Relaxed structures from a DFT study of CH3CH2CH2CH2 adsorbed on W(110)

They can include metastable forms and reference structures, such as a clean host or a free molecule. Learned potentials proposed many of the starting structures, and made any amorphous part.

A slab (C4H9W64), relaxed in rev-vdW-DF2 with the first 32 atoms held:
77
Lattice="10.9878 0 0 -3.6626 10.3594 0 0 0 27.5" pbc="T T F"
W 0 0 6
W 2.747 0 6
W 5.494 0 6
W 8.241 0 6
W -0.916 2.59 6
W 1.831 2.59 6
W 4.578 2.59 6
W 7.325 2.59 6
W -1.831 5.18 6
W 0.916 5.18 6
W 3.663 5.18 6
W 6.41 5.18 6
W -2.747 7.769 6
W 0 7.769 6
W 2.747 7.769 6
W 5.494 7.769 6
W 0.916 1.295 8.243
W 3.663 1.295 8.243
W 6.41 1.295 8.243
W 9.156 1.295 8.243
W 0 3.885 8.243
W 2.747 3.885 8.243
W 5.494 3.885 8.243
W 8.241 3.885 8.243
W -0.916 6.475 8.243
W 1.831 6.475 8.243
W 4.578 6.475 8.243
W 7.325 6.475 8.243
W -1.831 9.064 8.243
W 0.916 9.064 8.243
W 3.663 9.064 8.243
W 6.41 9.064 8.243
W 5.484 0.004 10.492
W 1.835 2.591 10.488
W 4.577 2.601 10.481
W 7.325 2.587 10.492
W 10.07 2.591 10.49
W -1.83 5.181 10.492
W 0.917 5.18 10.487
W 3.663 5.18 10.486
W 6.41 5.179 10.494
W -0.008 7.776 10.493
W 2.74 7.775 10.487
W 5.494 7.769 10.486
W 8.231 7.767 10.482
W -0.908 10.354 10.492
W 4.579 10.357 10.487
W 7.326 10.354 10.489
W 0.865 1.33 12.646
W 6.422 1.303 12.645
W -0.919 6.459 12.646
W 1.826 6.451 12.633
W 3.684 9.075 12.633
W 3.64 1.296 12.681
W 9.149 1.301 12.665
W -0.009 3.889 12.665
W 2.742 3.862 12.661
W 5.482 3.88 12.655
W 8.235 3.888 12.664
W 4.574 6.477 12.65
W 7.326 6.487 12.656
W -1.836 9.083 12.685
W 0.92 9.063 12.736
W 6.43 9.077 12.662
C -0.299 9.934 14.43
H 1.55 8.63 14.585
H 3.34 0.676 14.728
H -1.335 9.575 14.737
C 0.77 9.219 15.246
H 5.605 0.639 15.523
H 0.326 8.385 15.813
H 3.522 9.073 15.833
C 1.637 10.121 16.123
C 2.87 9.405 16.661
H 4.674 0.144 16.949
H 2.597 8.515 17.249
H 3.466 10.069 17.302

A slab (C4H9W64), relaxed in rev-vdW-DF2 with the first 32 atoms held:
77
Lattice="10.9878 0 0 -3.6626 10.3594 0 0 0 27.5" pbc="T T F"
W 0 0 6
W 2.747 0 6
W 5.494 0 6
W 8.241 0 6
W -0.916 2.59 6
W 1.831 2.59 6
W 4.578 2.59 6
W 7.325 2.59 6
W -1.831 5.18 6
W 0.916 5.18 6
W 3.663 5.18 6
W 6.41 5.18 6
W -2.747 7.769 6
W 0 7.769 6
W 2.747 7.769 6
W 5.494 7.769 6
W 0.916 1.295 8.243
W 3.663 1.295 8.243
W 6.41 1.295 8.243
W 9.156 1.295 8.243
W 0 3.885 8.243
W 2.747 3.885 8.243
W 5.494 3.885 8.243
W 8.241 3.885 8.243
W -0.916 6.475 8.243
W 1.831 6.475 8.243
W 4.578 6.475 8.243
W 7.325 6.475 8.243
W -1.831 9.064 8.243
W 0.916 9.064 8.243
W 3.663 9.064 8.243
W 6.41 9.064 8.243
W 2.74 0.005 10.488
W 5.494 -0.001 10.486
W 10.981 0.007 10.494
W -0.908 2.584 10.491
W 1.822 2.594 10.493
W 4.579 2.588 10.486
W 7.326 2.585 10.489
W -1.827 5.181 10.488
W 0.915 5.191 10.48
W 3.662 5.177 10.492
W 6.408 5.181 10.489
W -2.745 7.77 10.487
W 0 7.771 10.486
W 2.748 7.769 10.494
W 5.496 7.771 10.492
W 4.568 10.356 10.481
W 3.684 1.306 12.632
W 2.759 3.892 12.646
W 8.189 3.921 12.645
W -1.836 9.042 12.635
W 6.407 9.049 12.647
W 0.92 1.294 12.738
W 6.43 1.308 12.662
W 9.153 1.315 12.684
W -0.022 3.886 12.68
W 5.487 3.89 12.665
W -0.921 6.452 12.661
W 1.82 6.47 12.655
W 4.572 6.479 12.663
W 7.317 6.48 12.665
W 0.911 9.068 12.651
W 3.664 9.078 12.655
C -0.31 2.168 14.419
H 1.547 0.892 14.616
H 9.637 1.817 14.724
H -0.338 3.273 14.706
C 0.748 1.461 15.26
H 1.979 3.199 15.553
H 0.292 0.625 15.815
C 1.567 2.378 16.169
H 2.435 1.816 16.553
H -0.103 3.544 16.966
C 0.745 2.941 17.326
H 0.341 2.135 17.957
H 1.364 3.589 17.961

A slab (C4H9W64), relaxed in rev-vdW-DF2 with the first 32 atoms held:
77
Lattice="10.9878 0 0 -3.6626 10.3594 0 0 0 27.5" pbc="T T F"
W 0 0 6
W 2.747 0 6
W 5.494 0 6
W 8.241 0 6
W -0.916 2.59 6
W 1.831 2.59 6
W 4.578 2.59 6
W 7.325 2.59 6
W -1.831 5.18 6
W 0.916 5.18 6
W 3.663 5.18 6
W 6.41 5.18 6
W -2.747 7.769 6
W 0 7.769 6
W 2.747 7.769 6
W 5.494 7.769 6
W 0.916 1.295 8.243
W 3.663 1.295 8.243
W 6.41 1.295 8.243
W 9.156 1.295 8.243
W 0 3.885 8.243
W 2.747 3.885 8.243
W 5.494 3.885 8.243
W 8.241 3.885 8.243
W -0.916 6.475 8.243
W 1.831 6.475 8.243
W 4.578 6.475 8.243
W 7.325 6.475 8.243
W -1.831 9.064 8.243
W 0.916 9.064 8.243
W 3.663 9.064 8.243
W 6.41 9.064 8.243
W 2.743 0.002 10.494
W -0.914 2.593 10.491
W 1.83 2.6 10.48
W 4.576 2.588 10.493
W 7.321 2.59 10.484
W -1.83 5.181 10.485
W 0.915 5.18 10.492
W 3.664 5.182 10.497
W 6.411 5.179 10.49
W -0.001 7.769 10.485
W 2.744 7.77 10.49
W 5.49 7.768 10.487
W 8.231 7.775 10.497
W -3.662 10.357 10.487
W 1.829 10.356 10.485
W 4.584 10.353 10.493
W 3.668 1.292 12.644
W 9.108 1.338 12.639
W 3.651 9.07 12.642
W 0.882 1.301 12.68
W 6.404 1.294 12.661
W -0.006 3.875 12.662
W 2.741 3.879 12.658
W 5.49 3.89 12.662
W 8.236 3.891 12.662
W -0.916 6.466 12.663
W 1.829 6.475 12.657
W 4.58 6.479 12.653
W 7.326 6.454 12.654
W -1.793 9.021 12.668
W 0.905 9.066 12.663
W 6.426 9.073 12.749
C -3.06 9.933 14.377
H 5.801 9.057 14.613
H 0.816 0.666 14.671
H -2.133 9.39 14.759
C 6.725 9.482 15.21
H 9.538 1.094 15.376
H 6.998 8.61 15.826
C 9.74 0.229 16.043
H 4.037 9.842 15.957
C 4.785 10.14 16.712
H 10.473 0.581 16.79
H 8.01 0.593 17.308
H 4.955 9.28 17.379

A slab (C4H9W64), relaxed in rev-vdW-DF2 with the first 32 atoms held:
77
Lattice="10.9878 0 0 -3.6626 10.3594 0 0 0 27.5" pbc="T T F"
W 0 0 6
W 2.747 0 6
W 5.494 0 6
W 8.241 0 6
W -0.916 2.59 6
W 1.831 2.59 6
W 4.578 2.59 6
W 7.325 2.59 6
W -1.831 5.18 6
W 0.916 5.18 6
W 3.663 5.18 6
W 6.41 5.18 6
W -2.747 7.769 6
W 0 7.769 6
W 2.747 7.769 6
W 5.494 7.769 6
W 0.916 1.295 8.243
W 3.663 1.295 8.243
W 6.41 1.295 8.243
W 9.156 1.295 8.243
W 0 3.885 8.243
W 2.747 3.885 8.243
W 5.494 3.885 8.243
W 8.241 3.885 8.243
W -0.916 6.475 8.243
W 1.831 6.475 8.243
W 4.578 6.475 8.243
W 7.325 6.475 8.243
W -1.831 9.064 8.243
W 0.916 9.064 8.243
W 3.663 9.064 8.243
W 6.41 9.064 8.243
W 0.011 0.003 10.481
W 2.748 0.001 10.486
W 1.83 2.59 10.494
W 4.578 2.589 10.486
W 7.323 2.59 10.487
W 10.07 2.588 10.492
W -1.829 5.178 10.49
W 0.916 5.182 10.492
W 3.663 5.169 10.482
W 6.405 5.178 10.489
W -2.747 7.774 10.488
W 0 7.771 10.487
W 2.756 7.765 10.493
W 5.486 7.775 10.492
W 1.839 10.354 10.488
W 4.585 10.352 10.492
W 6.413 1.319 12.634
W 9.16 1.31 12.645
W 7.375 6.438 12.646
W 1.818 6.466 12.646
W 0.896 9.052 12.634
W 0.915 1.283 12.655
W 3.667 1.292 12.651
W 0.006 3.881 12.664
W 2.759 3.89 12.656
W 5.499 3.908 12.662
W 8.249 3.88 12.665
W -0.909 6.468 12.665
W 4.598 6.476 12.685
W 6.418 9.044 12.681
W -1.851 9.052 12.661
W 3.661 9.068 12.737
C 4.888 8.208 14.431
H 3.045 9.519 14.588
H 4.896 7.112 14.738
H 5.934 8.553 14.728
C 3.857 8.976 15.248
H 8.805 0.315 15.534
H 3.217 8.278 15.812
H 6.463 1.156 15.861
C 4.42 10.088 16.132
C 6.997 0.647 16.681
H 4.992 9.62 16.952
H 6.253 0.087 17.269
H 7.427 1.425 17.326

A slab (C4H9W64), relaxed in rev-vdW-DF2 with the first 32 atoms held:
77
Lattice="10.9878 0 0 -3.6626 10.3594 0 0 0 27.5" pbc="T T F"
W 0 0 6
W 2.747 0 6
W 5.494 0 6
W 8.241 0 6
W -0.916 2.59 6
W 1.831 2.59 6
W 4.578 2.59 6
W 7.325 2.59 6
W -1.831 5.18 6
W 0.916 5.18 6
W 3.663 5.18 6
W 6.41 5.18 6
W -2.747 7.769 6
W 0 7.769 6
W 2.747 7.769 6
W 5.494 7.769 6
W 0.916 1.295 8.243
W 3.663 1.295 8.243
W 6.41 1.295 8.243
W 9.156 1.295 8.243
W 0 3.885 8.243
W 2.747 3.885 8.243
W 5.494 3.885 8.243
W 8.241 3.885 8.243
W -0.916 6.475 8.243
W 1.831 6.475 8.243
W 4.578 6.475 8.243
W 7.325 6.475 8.243
W -1.831 9.064 8.243
W 0.916 9.064 8.243
W 3.663 9.064 8.243
W 6.41 9.064 8.243
W 5.495 0 10.492
W 10.986 0 10.49
W -0.911 2.59 10.484
W 1.833 2.591 10.493
W 4.58 2.58 10.48
W 7.324 2.587 10.491
W 0.917 5.183 10.485
W 3.667 5.177 10.494
W 6.409 5.182 10.487
W 9.151 5.186 10.493
W -2.743 7.772 10.487
W 0.003 7.769 10.49
W 2.748 7.77 10.485
W 5.504 7.764 10.497
W -0.918 10.357 10.497
W 4.577 10.358 10.485
W 8.289 3.842 12.639
W 2.741 3.888 12.644
W -0.905 6.469 12.642
W 0.919 1.29 12.662
W 3.668 1.3 12.659
W 6.416 1.305 12.662
W 9.162 1.29 12.662
W 0.005 3.886 12.662
W 5.528 3.879 12.68
W 1.842 6.473 12.663
W 4.539 6.518 12.667
W -1.833 9.06 12.653
W 0.918 9.065 12.657
W 3.663 9.073 12.662
W 6.409 9.085 12.654
W 7.309 6.466 12.75
C 5.806 5.609 14.377
H 7.932 6.484 14.614
H 5.596 4.516 14.672
H 4.876 6.15 14.757
C 7.004 6.068 15.212
H 7.858 4.101 15.404
H 6.728 6.947 15.816
H -1.303 5.726 15.986
C 7.647 4.971 16.061
C 8.933 5.431 16.737
H 6.909 4.625 16.805
H -1.619 4.627 17.345
H 8.753 6.296 17.394
